Relaxed point defects in Ag2O3 (Fdd2)

Each is one defect in a periodic cell, named by the atoms that it adds and removes. Nearby atoms may have rearranged, and its site needn't be the most stable one. Unless it was free, the lattice is the bulk crystal's, which may come from another functional.

One O vacancy (Ag32O47), relaxed in r2SCAN:
79
Lattice="10.4947 0 0 5.2474 6.451 7.3907 -20.9894 -12.902 0" pbc="T T T"
Ag -9.247 -10.225 0.018
Ag -6.473 -9.063 0.015
Ag -4.022 -3.839 0.015
Ag -1.248 -2.677 0.018
O -5.247 -6.451 0.33
O -15.933 -10.737 0.439
O 5.438 -2.165 0.439
O -10.313 -8.584 0.456
O -0.181 -4.318 0.456
Ag -9.1 -7.032 0.946
Ag -1.395 -5.87 0.946
Ag 6.66 -0.606 0.906
Ag 3.834 0.606 0.906
O -7.86 -9.649 1.273
O -2.635 -3.253 1.273
O 2.778 -1.054 1.349
O 7.717 1.054 1.349
O -12.942 -7.528 1.389
O -8.047 -5.374 1.389
Ag -14.507 -10.291 1.843
Ag -11.725 -9.088 1.848
Ag 1.23 -3.814 1.848
Ag 4.012 -2.611 1.843
O 5.247 0 2.119
O -10.495 -6.451 2.192
O -10.666 -10.771 2.261
O -15.555 -8.628 2.31
O -5.434 -4.274 2.31
O 0.171 -2.131 2.261
Ag -3.857 -7.062 2.803
Ag -6.637 -5.84 2.803
Ag 1.395 -0.601 2.789
Ag 9.1 0.601 2.789
O -13.11 -9.707 3.087
O 2.616 -3.195 3.087
O -7.686 -7.507 3.229
O -2.809 -5.395 3.229
O -2.448 -1.053 3.227
O 2.448 1.053 3.227
Ag -16.985 -9.084 3.7
Ag -4.004 -3.818 3.7
Ag -1.229 -2.611 3.7
Ag 11.724 2.611 3.7
O -5.247 -6.451 4.047
O 0 0 4.033
O -10.312 -8.628 4.139
O -0.183 -4.274 4.139
O -5.057 -2.151 4.135
O 5.057 2.151 4.135
Ag -9.108 -7.054 4.629
Ag -11.881 -5.848 4.629
Ag -3.856 -0.59 4.633
Ag 3.856 0.59 4.633
O -2.608 -3.228 4.946
O 2.608 3.228 4.946
O -12.908 -7.502 5.055
O -8.081 -5.4 5.055
O 2.807 -1.077 5.077
O 7.688 1.077 5.077
Ag -9.251 -3.84 5.541
Ag -6.463 -2.634 5.542
Ag 6.463 2.634 5.542
Ag 9.251 3.84 5.541
O -10.495 -6.451 5.876
O 5.247 0 5.875
O -5.341 -4.265 5.975
O 0.193 -2.171 5.999
O -0.193 2.171 5.999
O 5.341 4.265 5.975
Ag -14.513 -7.037 6.508
Ag -6.476 -5.865 6.508
Ag 1.391 -0.61 6.481
Ag -1.391 0.61 6.481
O -7.837 -3.271 6.784
O 7.837 3.271 6.784
O -2.442 -1.047 6.927
O 2.442 1.047 6.927
O -13.398 -5.391 6.966
O 13.398 5.391 6.966
